Relaxed structures: Fm-3m CsF(100) on P3121 BaZnO2(10-12)

4 cells of CsF(100) on 1 of BaZnO2(10-12), with [001] along [1-210]; the film is strained by +2.2% and −1.5% in the plane and +0.1% along its normal. The learned potential PET-MAD placed the film on the substrate, for up to three pairs of terminations. DFT then relaxed up to 6 Å on each side of the interface, with the rest of the substrate held and the rest of the film rigid, and the same atoms of each slab alone.

The interface (21 Ba, 28 Cs, 28 F, 42 O and 21 Zn atoms), relaxed in r2SCAN+rVV10:
140
Lattice="5.8628 0 0 0 12.1664 0 0 0 53.76" pbc="T T F"
Ba 0.883 9.814 6.803
O 4.506 9.883 7.127
O 5.543 2.415 7.516
Zn 0.938 1.199 7.858
O 1.948 11.862 7.947
Zn 3.456 10.532 8.464
Ba 0.635 4.428 8.657
O 1.944 9.226 9.247
Ba 3.938 1.623 9.384
Zn 1.279 7.553 9.591
O 1.459 1.98 9.808
O 2.362 6.014 10.031
O 5.455 6.869 9.976
O 4.156 11.224 10.131
Ba 1.034 11.402 10.498
O 4.954 3.828 10.589
Zn 4.101 5.557 10.641
Ba 3.912 8.637 11.207
Zn 0.497 2.563 11.341
O 5.111 1.199 12.107
Zn 4.143 11.708 12.063
Ba 0.977 5.903 12.338
O 4.233 5.966 12.621
O 2.423 11.212 12.734
O 5.354 10.25 12.766
O 1.328 3.33 12.885
Ba 3.945 3.379 13.251
O 2.112 8.063 13.332
Zn 1.215 9.754 13.443
Ba 0.904 0.684 14.148
Zn 3.432 6.767 14.148
Zn 1.215 3.78 14.853
O 2.112 5.471 14.964
Ba 3.945 10.154 15.046
O 1.328 10.203 15.411
O 5.354 3.284 15.531
O 2.423 2.321 15.562
O 4.259 7.568 15.682
Ba 1.014 7.617 16.047
O 5.044 0.134 16.128
Zn 4.147 1.825 16.24
Ba 3.836 4.921 16.945
Zn 0.501 11.005 16.945
Zn 4.147 8.017 17.65
Ba 1.014 2.226 17.842
O 5.044 9.708 17.761
O 4.259 2.275 18.208
O 2.423 7.522 18.327
O 5.354 6.559 18.359
O 1.328 11.806 18.478
Ba 3.945 11.855 18.844
O 2.112 4.372 18.925
Zn 1.215 6.063 19.036
Zn 3.432 3.076 19.741
Ba 0.904 9.159 19.741
Zn 1.215 0.089 20.446
O 2.112 1.78 20.558
Ba 3.945 6.463 20.639
O 1.328 6.512 21.005
O 2.452 10.788 21.11
O 5.367 11.769 21.124
O 4.206 3.868 21.299
Ba 0.977 3.959 21.59
O 5.073 8.622 21.761
Zn 4.169 10.312 21.81
Ba 3.92 1.229 22.623
Zn 0.488 7.252 22.558
Zn 4.056 4.286 23.273
O 4.95 6.002 23.32
Ba 1.072 10.651 23.357
O 4.264 10.818 23.753
O 5.448 2.964 23.909
O 2.314 3.9 23.949
O 1.4 7.998 24.041
Zn 1.29 2.294 24.325
Ba 3.927 8.236 24.407
O 2.014 0.617 24.559
Ba 0.439 5.291 25.382
Zn 3.57 11.543 25.385
Zn 0.99 8.657 25.914
O 2.124 10.089 25.94
O 5.494 7.56 26.362
O 4.353 0.011 26.918
Ba 0.972 12.129 27.077
F 5.621 4.476 27.853
Cs 2.557 4.539 28.666
Cs 3.347 10.059 28.776
F 1.824 1.634 28.964
Cs 4.766 1.784 29.097
Cs 5.748 7.323 29.118
F 0.416 10.553 29.086
F 2.798 7.234 29.19
F 2.629 4.362 31.704
Cs 2.382 1.302 31.925
Cs 5.686 10.527 31.918
F 5.32 1.476 32.003
Cs 5.546 4.442 32.012
Cs 2.661 7.519 32.01
F 2.78 10.512 31.973
F 5.583 7.412 32.082
F 2.611 1.387 34.935
Cs 5.542 1.387 34.935
Cs 2.611 4.429 34.935
F 5.542 4.429 34.935
F 2.611 7.47 34.935
Cs 5.542 7.47 34.935
Cs 2.611 10.512 34.935
F 5.542 10.512 34.935
Cs 2.611 1.387 37.914
F 5.542 1.387 37.914
F 2.611 4.429 37.914
Cs 5.542 4.429 37.914
Cs 2.611 7.47 37.914
F 5.542 7.47 37.914
F 2.611 10.512 37.914
Cs 5.542 10.512 37.914
F 2.611 1.387 40.893
Cs 5.542 1.387 40.893
Cs 2.611 4.429 40.893
F 5.542 4.429 40.893
F 2.611 7.47 40.893
Cs 5.542 7.47 40.893
Cs 2.611 10.512 40.893
F 5.542 10.512 40.893
Cs 2.619 1.395 43.879
F 5.54 1.389 43.939
F 2.609 4.43 43.939
Cs 5.55 4.437 43.879
Cs 2.619 7.478 43.879
F 5.54 7.472 43.939
F 2.609 10.514 43.939
Cs 5.55 10.52 43.879
F 2.607 1.385 46.776
F 5.538 4.426 46.776
F 2.607 7.468 46.776
F 5.538 10.509 46.776
Cs 5.541 1.387 46.884
Cs 2.61 4.429 46.884
Cs 5.541 7.47 46.884
Cs 2.61 10.512 46.884

The strained slab of Fm-3m CsF(100) alone (28 Cs and 28 F atoms), relaxed in r2SCAN+rVV10:
56
Lattice="5.8628 0 0 0 12.1664 0 0 0 32" pbc="T T F"
Cs 5.543 1.408 7.03
Cs 2.61 4.454 7.013
Cs 5.547 7.494 7.021
Cs 2.61 10.539 7.014
F 2.606 1.411 7.125
F 5.539 4.449 7.129
F 2.611 7.493 7.121
F 5.537 10.536 7.131
Cs 2.626 1.423 10.04
F 5.558 1.416 9.979
F 2.599 4.468 9.963
Cs 5.542 4.458 10.048
Cs 2.625 7.501 10.035
F 5.55 7.5 9.972
F 2.602 10.548 9.958
Cs 5.543 10.54 10.046
F 2.626 1.41 13.038
Cs 5.557 1.41 13.038
Cs 2.626 4.452 13.038
F 5.557 4.452 13.038
F 2.626 7.493 13.038
Cs 5.557 7.493 13.038
Cs 2.626 10.535 13.038
F 5.557 10.535 13.038
Cs 2.626 1.41 16.017
F 5.557 1.41 16.017
F 2.626 4.452 16.017
Cs 5.557 4.452 16.017
Cs 2.626 7.493 16.017
F 5.557 7.493 16.017
F 2.626 10.535 16.017
Cs 5.557 10.535 16.017
F 2.626 1.41 18.997
Cs 5.557 1.41 18.997
Cs 2.626 4.452 18.997
F 5.557 4.452 18.997
F 2.626 7.493 18.997
Cs 5.557 7.493 18.997
Cs 2.626 10.535 18.997
F 5.557 10.535 18.997
Cs 2.634 1.418 21.982
F 5.555 1.412 22.042
F 2.624 4.454 22.042
Cs 5.565 4.46 21.982
Cs 2.634 7.502 21.982
F 5.555 7.495 22.042
F 2.624 10.537 22.042
Cs 5.565 10.543 21.982
F 2.622 1.408 24.879
F 5.553 4.449 24.879
F 2.622 7.491 24.879
F 5.553 10.533 24.879
Cs 5.556 1.41 24.988
Cs 2.625 4.452 24.988
Cs 5.556 7.493 24.988
Cs 2.625 10.535 24.988

The interface (21 Ba, 28 Cs, 28 F, 42 O and 21 Zn atoms), relaxed in r2SCAN+rVV10:
140
Lattice="5.8628 0 0 0 12.1664 0 0 0 53.76" pbc="T T F"
O 1.298 6.515 7.01
O 5.608 2.209 7.093
Zn 1.014 1.015 7.341
Ba 3.709 7.023 7.368
O 2.315 11.988 7.57
Ba 0.828 4.258 8.175
Zn 3.113 10.528 8.341
Zn 1.133 7.358 8.721
O 2.445 8.848 8.771
Ba 3.996 1.588 8.998
O 1.488 1.796 9.562
O 2.465 5.946 9.615
O 5.354 6.98 9.602
O 4.269 11.132 9.75
O 5.046 3.824 10.224
Ba 0.951 11.467 10.216
Zn 4.153 5.499 10.349
Zn 0.528 2.562 10.999
Ba 3.874 8.578 11.014
O 5.128 1.153 11.75
Zn 4.127 11.691 11.719
Ba 1.04 5.914 11.867
O 4.277 5.967 12.309
O 5.354 10.25 12.439
O 2.423 11.212 12.407
O 1.328 3.33 12.558
Ba 3.945 3.379 12.924
O 2.112 8.063 13.005
Zn 1.215 9.754 13.116
Ba 0.904 0.684 13.821
Zn 3.432 6.767 13.821
Zn 1.215 3.78 14.526
O 2.112 5.471 14.638
Ba 3.945 10.154 14.719
O 1.328 10.203 15.085
O 2.423 2.321 15.235
O 5.354 3.284 15.204
O 4.259 7.568 15.355
Ba 1.014 7.617 15.72
O 5.044 0.134 15.802
Zn 4.147 1.825 15.913
Ba 3.836 4.921 16.618
Zn 0.501 11.005 16.618
Zn 4.147 8.017 17.323
O 5.044 9.708 17.434
Ba 1.014 2.226 17.515
O 4.259 2.275 17.881
O 5.354 6.559 18.032
O 2.423 7.522 18
O 1.328 11.806 18.151
Ba 3.945 11.855 18.517
O 2.112 4.372 18.598
Zn 1.215 6.063 18.709
Zn 3.432 3.076 19.414
Ba 0.904 9.159 19.414
Zn 1.215 0.089 20.119
O 2.112 1.78 20.231
Ba 3.945 6.463 20.312
O 1.328 6.512 20.678
O 2.446 10.808 20.811
O 5.391 11.637 20.787
O 4.216 3.914 20.957
Ba 1.096 3.934 21.426
O 5.076 8.577 21.487
Zn 4.101 10.206 21.514
Ba 3.832 1.172 22.167
Zn 0.58 7.25 22.281
Zn 4.287 4.236 22.957
Ba 0.926 10.759 22.96
O 5.255 5.891 23.155
O 5.513 2.619 23.316
O 4.263 10.757 23.476
O 1.48 8.287 23.631
O 2.617 3.793 23.809
Ba 4.097 8.127 24.195
O 2.4 0.767 24.399
Zn 1.212 2.349 24.427
Zn 3.117 11.278 24.931
Ba 1.093 5.438 25.355
Zn 1.166 8.736 25.575
Ba 4.036 2.532 25.837
O 2.558 9.865 25.973
O 0.562 3.095 26.075
O 5.712 7.628 26.123
F 1.824 5.539 27.859
F 4.051 2.302 28.365
Cs 4.564 5.856 28.536
Cs 4.091 11.321 28.589
Cs 1.161 2.395 28.793
Cs 1.3 8.683 28.811
F 1.147 11.647 28.981
F 4.195 8.53 29.166
F 4.344 5.436 31.579
Cs 4.205 2.409 31.654
Cs 1.403 5.511 31.715
F 4.184 11.61 31.703
F 1.274 2.545 31.811
F 1.306 8.459 31.809
Cs 1.26 11.561 31.789
Cs 4.243 8.565 31.893
Cs 1.317 2.439 34.739
F 4.249 2.439 34.739
F 1.317 5.481 34.739
Cs 4.249 5.481 34.739
Cs 1.317 8.522 34.739
F 4.249 8.522 34.739
F 1.317 11.564 34.739
Cs 4.249 11.564 34.739
F 1.317 2.439 37.718
Cs 4.249 2.439 37.718
Cs 1.317 5.481 37.718
F 4.249 5.481 37.718
F 1.317 8.522 37.718
Cs 4.249 8.522 37.718
Cs 1.317 11.564 37.718
F 4.249 11.564 37.718
Cs 1.317 2.439 40.697
F 4.249 2.439 40.697
F 1.317 5.481 40.697
Cs 4.249 5.481 40.697
Cs 1.317 8.522 40.697
F 4.249 8.522 40.697
F 1.317 11.564 40.697
Cs 4.249 11.564 40.697
F 1.316 2.441 43.743
Cs 4.257 2.447 43.683
Cs 1.326 5.489 43.683
F 4.247 5.482 43.743
F 1.316 8.524 43.743
Cs 4.257 8.53 43.683
Cs 1.326 11.572 43.683
F 4.247 11.565 43.743
F 4.245 2.436 46.58
F 1.314 5.478 46.58
F 4.245 8.52 46.58
F 1.314 11.561 46.58
Cs 1.317 2.439 46.688
Cs 4.248 5.481 46.688
Cs 1.317 8.522 46.688
Cs 4.248 11.564 46.688

The interface (21 Ba, 28 Cs, 28 F, 42 O and 21 Zn atoms), relaxed in r2SCAN+rVV10:
140
Lattice="5.8628 0 0 0 12.1664 0 0 0 53.76" pbc="T T F"
Ba 0.841 9.36 6.658
O 4.495 9.628 6.967
Zn 2.082 1.025 7.115
O 2.673 2.671 7.122
O 1.836 11.497 7.529
Zn 3.455 10.379 8.261
Ba 1.12 4.139 8.426
O 2.005 9.116 9.124
Ba 3.978 1.708 9.356
Zn 1.372 7.42 9.432
O 1.428 1.805 9.702
O 2.422 5.857 9.798
O 5.505 6.942 9.892
O 4.085 11.273 9.884
Ba 1.027 11.363 10.196
O 5.089 3.819 10.333
Zn 4.221 5.54 10.392
Ba 3.927 8.62 11.078
Zn 0.518 2.507 11.199
Zn 4.134 11.686 11.858
O 5.029 1.22 11.956
Ba 0.989 5.883 12.155
O 4.22 5.946 12.421
O 2.423 11.212 12.548
O 5.354 10.25 12.58
O 1.328 3.33 12.699
Ba 3.945 3.379 13.065
O 2.112 8.063 13.146
Zn 1.215 9.754 13.257
Ba 0.904 0.684 13.962
Zn 3.432 6.767 13.962
Zn 1.215 3.78 14.667
O 2.112 5.471 14.779
Ba 3.945 10.154 14.86
O 1.328 10.203 15.226
O 5.354 3.284 15.345
O 2.423 2.321 15.377
O 4.259 7.568 15.496
O 5.044 0.134 15.943
Ba 1.014 7.617 15.862
Zn 4.147 1.825 16.054
Ba 3.836 4.921 16.759
Zn 0.501 11.005 16.759
Zn 4.147 8.017 17.464
O 5.044 9.708 17.575
Ba 1.014 2.226 17.656
O 4.259 2.275 18.022
O 2.423 7.522 18.141
O 5.354 6.559 18.173
O 1.328 11.806 18.292
O 2.112 4.372 18.739
Ba 3.945 11.855 18.658
Zn 1.215 6.063 18.85
Zn 3.432 3.076 19.555
Ba 0.904 9.159 19.555
Zn 1.215 0.089 20.261
O 2.112 1.78 20.372
Ba 3.945 6.463 20.453
O 1.328 6.512 20.819
O 2.408 10.782 20.945
O 5.353 11.752 20.949
O 4.222 3.889 21.123
Ba 0.998 3.971 21.379
O 5.034 8.631 21.562
Zn 4.117 10.323 21.654
Zn 0.495 7.318 22.313
Ba 3.924 1.23 22.413
Zn 4.234 4.316 23.185
O 5.098 6.038 23.244
Ba 0.998 10.583 23.274
O 4.098 10.771 23.631
O 5.474 2.889 23.73
O 2.401 4.058 23.744
O 1.482 7.999 23.77
Zn 1.395 2.477 24.105
Ba 3.957 8.192 24.197
O 1.97 0.725 24.27
Ba 1.177 5.85 25.1
Zn 3.305 11.609 25.209
O 1.688 10.479 25.944
O 2.891 7.309 26.451
O 4.177 0.022 26.72
Ba 0.591 0.465 26.665
Zn 2.293 8.989 26.778
F 2.47 9.26 28.826
Cs 5.434 9.162 28.884
Cs 2.795 6.099 29.087
F 5.748 6.208 29.145
F 0.246 0.267 29.245
F 2.609 3.108 29.209
Cs 5.579 3.28 29.195
Cs 3.135 0.129 29.295
F 5.599 9.274 31.916
Cs 2.68 9.246 32.032
Cs 5.801 0.126 32.141
Cs 2.714 3.176 32.128
F 5.638 3.194 32.075
F 2.761 6.255 32.131
Cs 5.688 6.252 32.091
F 2.873 0.082 32.237
Cs 2.753 0.141 35.077
F 5.684 0.141 35.077
F 2.753 3.182 35.077
Cs 5.684 3.182 35.077
Cs 2.753 6.224 35.077
F 5.684 6.224 35.077
F 2.753 9.265 35.077
Cs 5.684 9.265 35.077
F 2.753 0.141 38.057
Cs 5.684 0.141 38.057
Cs 2.753 3.182 38.057
F 5.684 3.182 38.057
F 2.753 6.224 38.057
Cs 5.684 6.224 38.057
Cs 2.753 9.265 38.057
F 5.684 9.265 38.057
Cs 2.753 0.141 41.036
F 5.684 0.141 41.036
F 2.753 3.182 41.036
Cs 5.684 3.182 41.036
Cs 2.753 6.224 41.036
F 5.684 6.224 41.036
F 2.753 9.265 41.036
Cs 5.684 9.265 41.036
Cs 5.692 0.149 44.022
Cs 2.761 3.19 44.022
Cs 5.692 6.232 44.022
Cs 2.761 9.273 44.022
F 2.751 0.142 44.082
F 5.682 3.184 44.082
F 2.751 6.226 44.082
F 5.682 9.267 44.082
F 5.681 0.138 46.919
F 2.749 3.18 46.919
F 5.681 6.221 46.919
F 2.749 9.263 46.919
Cs 2.752 0.141 47.027
Cs 5.683 3.182 47.027
Cs 2.752 6.224 47.027
Cs 5.683 9.265 47.027
